Relaxed surfaces of Cs2NaSbCl6 (Fm-3m)

Miller indices refer to the conventional cell with roughly a = 10.7 Å. A slab's termination, or an adsorbate's site, needn't be the most stable one. Unless it was free, the lattice is the bulk crystal's, which may come from another functional.

A (311) slab (48 Cl, 16 Cs, 8 Na and 8 Sb atoms), relaxed in r2SCAN+rVV10:
80
Lattice="13.0767 0 0 4.3589 14.4568 0 0 0 29.257" pbc="T T F"
Na 4.494 14.394 8.413
Cl 10.142 4.939 9.009
Cl 12.4 12.221 8.979
Cl 1.892 1.578 9.329
Cs 8.378 1.313 9.355
Cl 3.098 4.964 9.394
Cs 10.793 8.523 9.362
Cl 4.209 8.616 9.429
Cl 5.111 12.099 9.379
Sb 4.19 2.792 9.812
Sb 6.354 9.791 9.81
Cl 11.5 0.469 10.277
Cl 6.315 3.943 10.707
Cl 13.929 7.644 10.665
Cl 7.468 7.654 10.674
Cl 8.59 11.059 10.728
Cl 5.286 0.466 10.791
Cs 12.883 4.077 10.761
Cs 15.048 11.188 10.784
Na 10.862 12.498 11.066
Na 8.716 5.251 11.161
Cl 3.351 2.934 12.096
Cl 5.62 10.142 12.115
Cs 4.324 6.587 12.32
Cs 6.574 13.773 12.268
Cl 9.685 2.917 12.395
Cl 10.844 6.654 12.393
Cl 11.901 10.192 12.384
Cl 12.96 13.869 12.471
Sb 10.806 0.674 13.025
Sb 13.024 7.919 13.068
Cl 7.593 5.597 13.717
Cs 6.493 2.018 13.846
Cl 13.051 1.978 13.752
Cl 14.144 5.585 13.8
Cl 15.276 9.213 13.821
Cl 16.351 12.818 13.801
Cs 8.73 9.168 13.856
Cl 9.677 12.82 13.89
Na 2.149 3.276 14.634
Na 4.39 10.523 14.623
Cl 9.938 0.98 15.367
Cl 4.339 4.587 15.436
Cs 10.885 4.632 15.401
Cs 13.122 11.782 15.411
Cl 3.264 0.982 15.456
Cl 5.471 8.215 15.457
Cl 12.022 8.203 15.54
Cl 6.564 11.821 15.505
Sb 6.591 5.88 16.189
Sb 8.81 13.125 16.232
Cl 11.013 14.388 16.786
Cl 7.714 3.607 16.873
Cl 8.771 7.145 16.864
Cs 2.214 7.213 16.937
Cl 9.93 10.883 16.862
Cs 13.041 0.026 16.989
Cl 13.995 3.658 17.142
Cl 16.264 10.866 17.161
Na 10.899 8.549 18.096
Na 8.753 1.302 18.191
Cs 4.567 2.612 18.473
Cl 11.025 2.741 18.529
Cs 6.732 9.723 18.496
Cl 13.3 9.857 18.55
Cl 14.329 13.333 18.466
Cl 12.147 6.146 18.583
Cl 5.686 6.155 18.593
Cl 8.115 13.331 18.98
Sb 13.261 4.009 19.447
Sb 15.425 11.008 19.445
Cl 2.329 5.184 19.828
Cl 1.428 1.7 19.878
Cs 8.822 5.276 19.895
Cl 3.441 8.835 19.863
Cl 4.647 12.222 19.928
Cs 11.237 12.487 19.902
Cl 9.473 8.86 20.248
Cl 7.215 1.579 20.278
Na 6.404 13.862 20.844
